Relaxed crystal structures

Sn4Te3Se (Pm-3m), relaxed in r2SCAN+rVV10:
{"group": "Pm-3m", "cell": {"a": 6.253}, "sites": [["Se", "1a", 0, 0, 0], ["Te", "3c", 0, 0.5, 0.5], ["Sn", "1b", 0.5, 0.5, 0.5], ["Sn", "3d", 0.5, 0, 0]]}

Sn2Se3 (Pnma), relaxed in r2SCAN+rVV10:
{"group": "Pnma", "cell": {"a": 9.373, "b": 3.929, "c": 14.642}, "sites": [["Sn", "4c", 0.1624, 0.25, 0.0522], ["Sn", "4c", 0.4771, 0.75, 0.1654], ["Se", "4c", 0.9788, 0.75, 0.1096], ["Se", "4c", 0.3391, 0.75, 0.9925], ["Se", "4c", 0.2848, 0.25, 0.2154]]}

Sn5Se8 (R-3m), relaxed in r2SCAN+rVV10:
{"group": "R-3m", "cell": {"a": 7.862, "c": 19.854}, "sites": [["Sn", "3a", 0, 0, 0], ["Sn", "9e", 0.5, 0, 0], ["Sn", "3b", 0, 0, 0.5], ["Se", "6c", 0, 0, 0.2545], ["Se", "18h", 0.1663, 0.8337, 0.0819]]}

Sn4Se7 (R-3), relaxed in r2SCAN+rVV10:
{"group": "R-3", "cell": {"a": 10.273, "c": 19.438}, "sites": [["Sn", "3a", 0, 0, 0], ["Sn", "18f", 0.1524, 0.4249, 0.0005], ["Sn", "3b", 0, 0, 0.5], ["Se", "6c", 0, 0, 0.2528], ["Se", "18f", 0.2348, 0.0444, 0.0821], ["Se", "18f", 0.3861, 0.4736, 0.0827]]}

Sn2Se3 (C2/m), relaxed in r2SCAN+rVV10:
{"group": "C2/m", "cell": {"a": 6.84, "b": 11.947, "c": 6.958, "beta": 109.7}, "sites": [["Sn", "2b", 0, 0.5, 0], ["Sn", "2c", 0, 0, 0.5], ["Sn", "4h", 0, 0.6645, 0.5], ["Se", "4i", 0.2479, 0, 0.2535], ["Se", "8j", 0.2505, 0.3325, 0.2487]]}

Sn2Te2Se (C2/m), relaxed in r2SCAN+rVV10:
{"group": "C2/m", "cell": {"a": 7.029, "b": 12.739, "c": 7.12, "beta": 106.98}, "sites": [["Sn", "2b", 0, 0.5, 0], ["Sn", "2c", 0, 0, 0.5], ["Sn", "4h", 0, 0.6562, 0.5], ["Se", "4i", 0.267, 0, 0.2688], ["Te", "8j", 0.2641, 0.3315, 0.2334]]}

Sn2Se3 (C2/m), relaxed in r2SCAN+rVV10:
{"group": "C2/m", "cell": {"a": 20.821, "b": 3.981, "c": 6.896, "beta": 110}, "sites": [["Sn", "2a", 0, 0, 0], ["Sn", "2d", 0, 0.5, 0.5], ["Sn", "4i", 0.1766, 0, 0.526], ["Se", "4i", 0.5835, 0, 0.2526], ["Se", "4i", 0.2446, 0, 0.244], ["Se", "4i", 0.9173, 0, 0.2457]]}

Sn2Se3 (C2/m), relaxed in r2SCAN+rVV10:
{"group": "C2/m", "cell": {"a": 23.901, "b": 3.9, "c": 6.546, "beta": 112.4}, "sites": [["Sn", "2a", 0, 0, 0], ["Sn", "2d", 0, 0.5, 0.5], ["Sn", "4i", 0.1983, 0, 0.6117], ["Se", "4i", 0.5724, 0, 0.2668], ["Se", "4i", 0.2173, 0, 0.2167], ["Se", "4i", 0.929, 0, 0.2319]]}

Sn2Se3 (P21/m), relaxed in r2SCAN+rVV10:
{"group": "P2_1/m", "cell": {"a": 6.915, "b": 4.02, "c": 9.698, "beta": 90.46}, "sites": [["Sn", "2e", 0.9123, 0.25, 0.1531], ["Sn", "2e", 0.7448, 0.75, 0.487], ["Se", "2e", 0.7557, 0.75, -0.003], ["Se", "2e", 0.0784, 0.75, 0.3228], ["Se", "2e", 0.5862, 0.25, 0.3242]]}

Sn2Se3 (R-3m), relaxed in r2SCAN+rVV10:
{"group": "R-3m", "cell": {"a": 3.998, "c": 28.176}, "sites": [["Sn", "6c", 0, 0, 0.3972], ["Se", "6c", 0, 0, 0.217], ["Se", "3a", 0, 0, 0]]}
